Relaxed surfaces of InHf6N4 (R-3m)

Miller indices refer to the conventional cell with roughly a = 3.2 Å, c = 53.4 Å. A slab's termination, or an adsorbate's site, needn't be the most stable one. Unless it was free, the lattice is the bulk crystal's, which may come from another functional.

A (0 1 -1 11) slab (30 Hf, 5 In and 20 N atoms), relaxed in PBEsol:
55
Lattice="3.1888 0 0 1.5944 20.4441 0 0 0 25.4283" pbc="T T F"
N 3.189 6.733 7.58
Hf 1.595 8.198 7.604
In 3.189 10.945 7.609
N 3.188 18.187 7.815
Hf 1.594 19.686 7.776
N 3.189 3.579 7.955
Hf 1.594 5.201 7.954
N 3.188 15.028 8.121
Hf 1.594 16.638 8.137
Hf 1.595 2.098 8.191
Hf 1.595 13.557 8.357
Hf 3.189 6.985 9.912
N 1.594 5.389 10.073
Hf 3.188 18.438 10.132
N 1.594 16.816 10.243
Hf 3.189 3.811 10.278
In 1.594 9.603 10.254
N 1.595 2.229 10.372
Hf 3.188 15.217 10.446
Hf 3.189 0.595 10.526
N 1.594 13.655 10.541
Hf 3.188 12.098 10.74
Hf 1.595 5.571 12.259
N 3.189 4.017 12.502
Hf 1.594 17.021 12.483
Hf 1.595 2.421 12.63
In 3.189 8.134 12.714
N 3.188 15.428 12.676
N 3.189 0.84 12.753
Hf 1.594 13.847 12.798
N 3.188 12.251 12.926
Hf 3.189 19.691 12.945
Hf 1.594 10.696 13.17
Hf 3.19 4.17 14.688
N 1.595 2.612 14.887
Hf 3.189 15.673 14.902
Hf 3.189 1.05 14.982
N 1.594 14.038 15.056
In 1.595 6.664 15.174
Hf 3.189 12.457 15.15
N 3.189 19.896 15.185
Hf 1.595 18.274 15.296
N 1.595 10.879 15.356
Hf 3.189 9.282 15.516
Hf 1.594 2.71 17.071
Hf 1.594 14.169 17.238
N 3.189 1.239 17.307
Hf 3.19 20.074 17.292
Hf 1.595 11.066 17.474
N 3.189 12.688 17.473
N 1.595 18.525 17.613
Hf 3.189 17.025 17.653
In 3.189 5.322 17.819
Hf 1.594 8.07 17.825
N 3.189 9.535 17.849

A (0001) slab (6 Hf, 1 In and 4 N atoms), relaxed in PBEsol with the first 4 atoms held:
11
Lattice="3.1888 0 0 -1.5944 2.7616 0 0 0 30.3059" pbc="T T F"
Hf 0 0 12.51
N 1.594 0.921 13.8
Hf 0 1.841 15.135
Hf 0 0 17.625
In 0 0 7.46
Hf 1.594 0.921 9.938
N 0 1.841 11.228
N 1.594 0.921 18.952
Hf 0 1.841 20.258
N 0 0 21.521
Hf 1.594 0.921 22.801

A (01-18) slab (24 Hf, 4 In and 16 N atoms), relaxed in PBEsol:
44
Lattice="3.1888 0 0 0 19.2266 0 0 0 25.3073" pbc="T T F"
Hf 0 1.042 7.615
N 1.594 18.891 7.811
Hf 0 17.433 8.418
In 1.594 11.821 8.562
N 1.594 15.87 8.619
Hf 0 9.148 8.802
N 1.594 7.692 8.953
Hf 0 14.449 9.036
Hf 0 6.23 9.506
N 1.594 4.656 9.75
Hf 0 3.135 10.024
Hf 1.594 0.336 10.085
N 0 17.952 10.484
Hf 1.594 16.42 10.884
Hf 1.594 8.228 11.236
N 0 14.864 11.151
In 0 10.824 11.321
N 0 6.66 11.58
Hf 1.594 13.334 11.588
Hf 1.594 5.114 11.972
N 0 3.552 12.21
Hf 0 18.489 12.65
Hf 1.594 1.982 12.658
N 1.594 16.919 13.097
Hf 0 15.357 13.336
Hf 0 7.137 13.719
N 1.594 13.811 13.727
In 1.594 9.647 13.987
Hf 0 12.243 14.071
N 1.594 5.607 14.157
Hf 0 4.051 14.424
N 1.594 2.519 14.824
Hf 0 0.908 15.223
Hf 1.594 17.336 15.283
N 0 15.814 15.557
Hf 1.594 14.241 15.801
Hf 1.594 6.022 16.271
N 0 12.779 16.354
Hf 1.594 11.323 16.505
N 0 4.601 16.688
In 0 8.65 16.745
Hf 1.594 3.038 16.889
N 0 1.58 17.496
Hf 1.594 0.202 17.693

A (01-15) slab (48 Hf, 8 In and 32 N atoms), relaxed in PBEsol:
88
Lattice="3.1888 0 0 0 36.694 0 0 0 25.6932" pbc="T T F"
In 0 36.564 7.539
Hf 0 7.631 7.782
Hf 1.594 25.941 7.79
Hf 0 15.63 7.93
Hf 1.594 33.965 7.878
N 1.594 6.288 8.138
N 0 24.6 8.149
N 1.594 14.253 8.282
N 0 32.574 8.264
Hf 0 4.913 8.912
Hf 1.594 23.232 8.935
Hf 0 12.898 9.047
Hf 1.594 31.231 9.036
N 1.594 3.406 9.319
N 0 21.719 9.329
N 1.594 11.395 9.499
N 0 29.727 9.485
Hf 0 2.039 9.819
In 0 17.806 9.907
Hf 1.594 20.371 9.923
Hf 1.594 28.269 9.946
Hf 0 9.933 9.955
In 1.594 36.106 10.166
Hf 1.594 7.194 10.326
Hf 0 25.53 10.33
Hf 0 33.492 10.427
Hf 1.594 15.131 10.462
N 0 5.651 10.907
N 1.594 23.987 10.924
N 0 13.629 11.037
N 1.594 31.976 11.018
Hf 1.594 4.182 11.498
Hf 0 22.519 11.516
Hf 1.594 12.145 11.631
Hf 0 30.491 11.621
N 0 2.651 11.921
N 1.594 20.998 11.968
N 1.594 28.973 12.049
N 0 10.627 12.057
Hf 1.594 1.213 12.585
Hf 0 19.54 12.621
Hf 1.594 9.142 12.701
Hf 0 27.479 12.694
In 1.594 16.975 12.798
In 0 35.295 12.896
Hf 0 6.433 12.992
Hf 1.594 24.791 12.999
Hf 0 14.363 13.108
Hf 1.594 32.73 13.073
N 1.594 4.949 13.636
N 0 23.297 13.644
N 0 31.272 13.725
N 1.594 12.925 13.772
Hf 0 3.43 14.062
Hf 1.594 21.778 14.072
Hf 0 11.393 14.195
Hf 1.594 29.75 14.177
N 1.594 1.946 14.656
N 0 20.294 14.676
N 1.594 9.925 14.787
N 0 28.282 14.769
Hf 0 0.445 15.231
Hf 1.594 18.778 15.266
Hf 0 8.382 15.367
Hf 1.594 26.74 15.364
In 0 16.164 15.527
Hf 1.594 5.643 15.739
Hf 0 24.001 15.747
Hf 0 31.899 15.77
In 1.594 34.464 15.786
Hf 1.594 13.537 15.874
N 0 4.18 16.194
N 1.594 22.542 16.208
N 0 12.17 16.374
N 1.594 30.551 16.364
Hf 1.594 2.678 16.647
Hf 0 21.039 16.657
Hf 1.594 10.662 16.781
Hf 0 29.038 16.758
N 0 1.323 17.411
N 1.594 19.696 17.429
N 1.594 27.67 17.545
N 0 9.288 17.555
Hf 0 18.305 17.816
Hf 1.594 36.64 17.764
Hf 1.594 7.945 17.911
Hf 0 26.329 17.903
In 1.594 15.706 18.154
